Relaxed point defects in Ag2SnTeS2 (Imm2)

Each is one defect in a periodic cell, named by the atoms that it adds and removes. Nearby atoms may have rearranged, and its site needn't be the most stable one. Unless it was free, the lattice is the bulk crystal's, which may come from another functional.

Sn in place of one Ag atom (Ag15S16Sn9Te8, charge +2, atomic moments summing to 0.7 μB), loosely relaxed in r2SCAN:
48
Lattice="8.6273 0 -6.102 -8.6273 0 -6.102 0 12.4319 0" pbc="T T T"
Sn -0.001 12.311 -11.747
Te -0.008 6.197 -10.513
S -0.002 10.313 -10.45
S 0.001 1.947 -10.372
Ag 2.184 10.112 -9.163
Ag -2.22 2.216 -9.083
Ag 2.218 2.203 -9.074
Ag -2.179 10.116 -9.143
Sn -2.222 6.185 -8.63
Sn 2.21 6.181 -8.634
S 6.35 4.204 -7.453
Te -6.463 0.025 -7.416
Te 6.462 0.036 -7.415
S -2.144 4.112 -7.434
S 2.137 4.111 -7.436
S -6.366 4.206 -7.444
S -6.462 8.339 -7.41
S -2.128 8.252 -7.437
S 2.111 8.253 -7.447
S 6.444 8.336 -7.405
Te -2.144 12.386 -7.412
Te 2.148 12.371 -7.413
Ag -0.002 3.915 -6.104
Ag -0.006 8.523 -6.06
Ag -4.282 8.566 -6.139
Ag 4.253 8.56 -6.142
Ag -4.227 3.942 -6.029
Ag 4.221 3.942 -6.029
Sn -4.297 0.003 -5.583
Sn 0.004 12.43 -5.576
Sn 4.298 12.431 -5.584
S -4.309 2.071 -4.357
S 0.006 2.082 -4.369
S 4.305 2.069 -4.359
Te -0.007 6.206 -4.39
Te -4.313 6.268 -4.411
Te 4.301 6.266 -4.405
S -4.305 10.369 -4.37
S 4.317 10.364 -4.373
S 0.001 10.371 -4.349
Ag -2.138 2.291 -3.053
Ag 2.165 10.191 -3.052
Ag 2.143 2.288 -3.035
Ag -2.152 10.196 -3.036
Sn -2.168 6.335 -2.591
Sn 2.153 6.333 -2.589
Sn -0.009 3.808 -0.019
Ag -0.01 8.501 -0.032
